Relaxed structures from a DFT study of C on N's site next to interstitial O in Si3N4 (P63/m)

They can include metastable forms, forms that only their symmetry keeps from distorting, and reference structures, such as a clean host or a free molecule. Many lattices were held, and may come from another functional. Learned potentials proposed many of the starting structures, and made any amorphous part.

A supercell with the defect (1 C, 47 N, 1 O and 36 Si atoms, charge +2, net moment 1 μB), relaxed in r2SCAN:
85
Lattice="3.8027 -6.5865 -5.8122 3.8027 6.5865 -5.8122 7.6055 0 5.8122" pbc="T T T"
N 9.933 -0.179 -9.49
N 6.168 -1.994 -9.424
N 6.586 2.173 -9.444
Si 5.362 -1.528 -7.972
Si 9.956 -1.107 -8.049
Si 7.39 2.662 -7.995
N 10.022 -0.218 -6.582
Si 5.124 1.103 -6.554
Si 9.829 1.527 -6.569
N 6.564 2.075 -6.577
Si 7.808 -2.657 -6.53
N 6.228 -1.962 -6.529
N 11.406 -2.182 -5.186
N 5.173 -4.602 -5.1
Si 3.583 -3.906 -5.088
N 3.823 -2.203 -5.053
N 8.614 -2.154 -5.085
Si 5.402 -1.532 -5.058
Si 12.991 -1.508 -5.081
Si 10.021 -1.154 -5.105
N 5.171 0.186 -5.084
N 12.825 0.209 -5.092
N 8.963 1.97 -5.105
Si 7.311 2.397 -5.115
N 4.613 4.456 -5.081
Si 5.89 5.533 -5.115
O 7.064 4.19 -4.994
C 8.049 4.524 -4.087
Si 6.007 -5.012 -3.651
N 10.003 -0.207 -3.653
N 7.594 -4.359 -3.636
N 10.389 -4.348 -3.641
Si 7.809 -2.641 -3.619
N 6.227 -1.951 -3.587
N 2.396 -0.233 -3.611
Si 5.113 1.1 -3.62
Si 12.796 1.139 -3.633
Si 9.846 1.512 -3.646
N 6.577 2.046 -3.628
N 3.769 2.174 -3.627
N 11.42 2.199 -3.642
Si 3.927 3.883 -3.611
N 7.722 4.414 -2.656
N 8.997 -6.322 -2.184
N 5.179 -4.609 -2.188
Si 11.191 -3.898 -2.176
N 8.613 -2.162 -2.168
N 11.387 -2.191 -2.17
Si 2.458 -1.176 -2.154
Si 10.017 -1.152 -2.183
N 12.778 0.186 -2.194
N 9.006 1.963 -2.197
Si 7.424 2.582 -2.238
N 4.827 4.395 -2.198
Si 9.389 5.198 -2.181
N 3.833 -2.214 -2.067
Si 5.412 -1.516 -2.109
N 5.177 0.198 -2.146
N 12.547 4.301 -2.101
N 6.597 2.255 -0.78
Si 8.987 -5.404 -0.712
N 7.599 -4.383 -0.719
N 10.388 -4.404 -0.726
Si 7.848 -2.678 -0.702
N 2.365 -0.194 -0.724
N 9.996 -0.215 -0.723
Si 5.193 1.208 -0.747
Si 9.798 1.493 -0.718
Si 2.208 1.554 -0.738
N 3.802 2.215 -0.733
N 11.379 2.169 -0.722
Si 11.578 3.864 -0.742
N 10.004 4.606 -0.734
N 6.262 -1.933 -0.633
N 8.711 -2.231 0.724
Si 10.062 -1.161 0.729
N 5.303 0.315 0.721
N 8.955 1.946 0.723
Si 7.4 2.692 0.709
Si 5.723 -1.325 0.883
Si 7.984 -2.705 2.217
Si 5.19 1.241 2.181
Si 9.78 1.49 2.183
N 6.6 -1.714 2.294
N 8.964 1.969 3.63

A supercell with the defect (1 C, 47 N, 1 O and 36 Si atoms, charge +2, net moment 1 μB), relaxed in HSE06:
85
Lattice="3.8027 -6.5865 -5.8122 3.8027 6.5865 -5.8122 7.6055 0 5.8122" pbc="T T T"
N 9.936 -0.178 -9.49
N 6.169 -1.993 -9.425
N 6.583 2.175 -9.444
Si 9.959 -1.108 -8.051
Si 5.362 -1.53 -7.973
Si 7.387 2.664 -7.995
N 10.024 -0.218 -6.584
Si 5.123 1.104 -6.553
Si 9.827 1.526 -6.568
N 6.562 2.081 -6.576
Si 7.81 -2.658 -6.53
N 6.229 -1.964 -6.529
N 11.407 -2.183 -5.189
N 5.172 -4.603 -5.099
Si 3.581 -3.905 -5.088
N 3.823 -2.203 -5.053
N 8.615 -2.155 -5.084
Si 5.403 -1.533 -5.059
Si 12.991 -1.509 -5.082
Si 10.023 -1.155 -5.106
N 5.174 0.185 -5.083
N 12.825 0.208 -5.091
N 8.961 1.967 -5.103
Si 7.31 2.398 -5.114
N 4.612 4.459 -5.082
Si 5.889 5.535 -5.116
O 7.063 4.194 -4.984
C 8.042 4.523 -4.084
N 10.004 -0.207 -3.654
Si 6.006 -5.011 -3.65
N 7.594 -4.36 -3.636
N 10.39 -4.35 -3.642
Si 7.811 -2.642 -3.619
N 6.227 -1.952 -3.587
N 2.398 -0.231 -3.613
Si 5.112 1.099 -3.619
Si 12.794 1.139 -3.633
Si 9.846 1.511 -3.646
N 6.574 2.047 -3.627
N 3.769 2.174 -3.626
N 11.42 2.198 -3.642
Si 3.928 3.883 -3.611
N 7.724 4.414 -2.662
N 8.999 -6.323 -2.184
N 5.177 -4.61 -2.187
Si 11.19 -3.898 -2.177
N 8.615 -2.163 -2.167
N 11.387 -2.192 -2.17
Si 2.46 -1.174 -2.156
Si 10.018 -1.152 -2.183
N 12.78 0.186 -2.192
N 9.005 1.962 -2.196
Si 7.424 2.582 -2.239
N 4.829 4.396 -2.198
Si 9.388 5.197 -2.183
N 3.833 -2.214 -2.066
Si 5.412 -1.518 -2.109
N 5.178 0.197 -2.145
N 12.546 4.306 -2.102
N 6.597 2.254 -0.781
Si 8.986 -5.405 -0.712
N 7.597 -4.384 -0.718
N 10.386 -4.403 -0.727
Si 7.848 -2.678 -0.702
N 2.365 -0.193 -0.724
N 9.998 -0.214 -0.725
Si 5.193 1.207 -0.747
Si 9.799 1.494 -0.718
Si 2.208 1.556 -0.737
N 3.802 2.215 -0.733
N 11.379 2.17 -0.722
Si 11.578 3.865 -0.743
N 10.004 4.606 -0.736
N 6.262 -1.933 -0.633
N 8.71 -2.229 0.725
Si 10.064 -1.16 0.728
N 5.304 0.314 0.721
N 8.957 1.947 0.724
Si 7.399 2.692 0.709
Si 5.72 -1.328 0.885
Si 7.985 -2.705 2.216
Si 5.19 1.24 2.18
Si 9.781 1.492 2.184
N 6.597 -1.719 2.293
N 8.965 1.971 3.631

A supercell with the defect (1 C, 47 N, 1 O and 36 Si atoms, charge +2, net moment 1 μB), relaxed in PBEsol:
85
Lattice="3.8027 -6.5865 -5.8122 3.8027 6.5865 -5.8122 7.6055 0 5.8122" pbc="T T T"
N 9.95 -0.164 -9.487
N 6.175 -2.007 -9.421
N 6.567 2.173 -9.445
Si 5.367 -1.544 -7.97
Si 9.977 -1.098 -8.047
Si 7.37 2.668 -7.995
N 10.028 -0.204 -6.579
Si 5.114 1.091 -6.553
Si 9.821 1.541 -6.57
N 6.551 2.074 -6.578
Si 7.827 -2.658 -6.53
N 6.239 -1.973 -6.528
N 11.405 -2.183 -5.193
N 5.16 -4.595 -5.1
Si 3.564 -3.905 -5.089
N 3.825 -2.203 -5.052
N 8.628 -2.151 -5.084
Si 5.412 -1.548 -5.058
Si 12.998 -1.525 -5.08
Si 10.031 -1.141 -5.104
N 5.169 0.172 -5.084
N 12.82 0.193 -5.092
N 8.957 1.982 -5.105
Si 7.301 2.406 -5.113
N 4.617 4.473 -5.081
Si 5.896 5.555 -5.116
O 7.063 4.202 -4.995
C 8.051 4.505 -4.08
Si 6 -4.996 -3.65
N 10.007 -0.192 -3.652
N 7.594 -4.359 -3.638
N 10.373 -4.355 -3.641
Si 7.827 -2.644 -3.62
N 6.237 -1.963 -3.586
N 2.403 -0.217 -3.613
Si 5.103 1.087 -3.62
Si 12.783 1.126 -3.633
Si 9.839 1.528 -3.646
N 6.561 2.048 -3.627
N 3.771 2.176 -3.628
N 11.42 2.2 -3.643
Si 3.944 3.884 -3.609
N 7.721 4.41 -2.663
N 5.166 -4.599 -2.189
Si 11.173 -3.898 -2.177
N 8.627 -2.159 -2.168
N 11.384 -2.193 -2.17
Si 2.473 -1.159 -2.156
Si 10.026 -1.137 -2.183
N 12.772 0.172 -2.193
N 8.998 1.979 -2.196
Si 7.407 2.588 -2.235
N 4.848 4.397 -2.198
Si 9.388 5.179 -2.184
N 3.836 -2.213 -2.064
Si 5.422 -1.532 -2.108
N 5.171 0.183 -2.147
N 12.57 4.3 -2.098
N 6.58 2.252 -0.777
Si 8.974 -5.42 -0.712
N 7.598 -4.384 -0.719
N 10.373 -4.41 -0.728
Si 7.864 -2.681 -0.703
N 2.373 -0.174 -0.729
N 10.002 -0.199 -0.724
Si 5.183 1.194 -0.748
Si 9.793 1.511 -0.718
Si 2.202 1.573 -0.739
N 3.802 2.216 -0.734
N 11.381 2.172 -0.721
Si 11.593 3.866 -0.744
N 10.009 4.589 -0.733
N 6.27 -1.948 -0.634
N 8.729 -2.23 0.722
Si 10.075 -1.146 0.727
N 5.293 0.295 0.718
N 8.946 1.957 0.723
Si 7.382 2.692 0.711
Si 5.723 -1.35 0.886
Si 8.008 -2.709 2.217
Si 5.177 1.222 2.18
Si 9.775 1.508 2.182
N 6.618 -1.718 2.297
N 5.177 0.246 3.627
N 8.955 1.983 3.628

A supercell with the defect (1 C, 47 N, 1 O and 36 Si atoms, charge +2, net moment 1 μB), relaxed in RPBE:
85
Lattice="3.8027 -6.5865 -5.8122 3.8027 6.5865 -5.8122 7.6055 0 5.8122" pbc="T T T"
N 9.946 -0.164 -9.487
N 6.173 -2.003 -9.421
N 6.573 2.167 -9.444
Si 5.365 -1.541 -7.97
Si 9.974 -1.099 -8.047
Si 7.374 2.665 -7.995
N 10.026 -0.207 -6.58
Si 5.116 1.092 -6.553
Si 9.823 1.537 -6.571
N 6.559 2.063 -6.579
Si 7.824 -2.655 -6.531
N 6.239 -1.965 -6.529
N 11.405 -2.184 -5.194
N 5.16 -4.599 -5.101
Si 3.566 -3.907 -5.089
N 3.825 -2.204 -5.052
N 8.623 -2.146 -5.084
Si 5.411 -1.544 -5.058
Si 12.996 -1.521 -5.08
Si 10.029 -1.143 -5.104
N 5.169 0.174 -5.084
N 12.823 0.196 -5.091
N 8.959 1.976 -5.105
Si 7.305 2.395 -5.113
N 4.612 4.478 -5.08
Si 5.894 5.555 -5.116
O 7.068 4.198 -5.008
C 8.058 4.501 -4.085
Si 6 -4.998 -3.651
N 10.004 -0.195 -3.652
N 7.593 -4.357 -3.639
N 10.375 -4.356 -3.642
Si 7.824 -2.64 -3.62
N 6.237 -1.956 -3.586
N 2.398 -0.221 -3.612
Si 5.104 1.088 -3.62
Si 12.785 1.129 -3.634
Si 9.839 1.524 -3.645
N 6.567 2.039 -3.626
N 3.77 2.177 -3.629
N 11.418 2.202 -3.642
Si 3.94 3.887 -3.608
N 7.722 4.409 -2.656
N 8.979 -6.336 -2.184
N 5.168 -4.604 -2.189
Si 11.175 -3.9 -2.177
N 8.621 -2.155 -2.168
N 11.383 -2.193 -2.169
Si 2.472 -1.163 -2.155
Si 10.023 -1.139 -2.183
N 12.772 0.174 -2.194
N 8.998 1.974 -2.195
Si 7.41 2.584 -2.235
N 4.844 4.399 -2.198
Si 9.391 5.186 -2.185
N 3.837 -2.215 -2.063
Si 5.421 -1.529 -2.108
N 5.172 0.185 -2.146
N 12.57 4.297 -2.097
N 6.582 2.25 -0.778
Si 8.976 -5.418 -0.711
N 7.598 -4.383 -0.719
N 10.377 -4.414 -0.728
Si 7.861 -2.679 -0.703
N 2.371 -0.176 -0.729
N 9.997 -0.202 -0.724
Si 5.182 1.196 -0.748
Si 9.793 1.507 -0.717
Si 2.201 1.57 -0.74
N 3.8 2.218 -0.734
N 11.381 2.172 -0.718
Si 11.59 3.867 -0.743
N 10.008 4.594 -0.734
N 6.27 -1.942 -0.632
N 8.728 -2.232 0.722
Si 10.073 -1.149 0.728
N 5.288 0.298 0.718
N 8.944 1.95 0.724
Si 7.384 2.691 0.71
Si 5.729 -1.342 0.887
Si 8.005 -2.706 2.218
Si 5.177 1.225 2.18
Si 9.775 1.504 2.183
N 6.628 -1.694 2.298
N 8.953 1.977 3.628
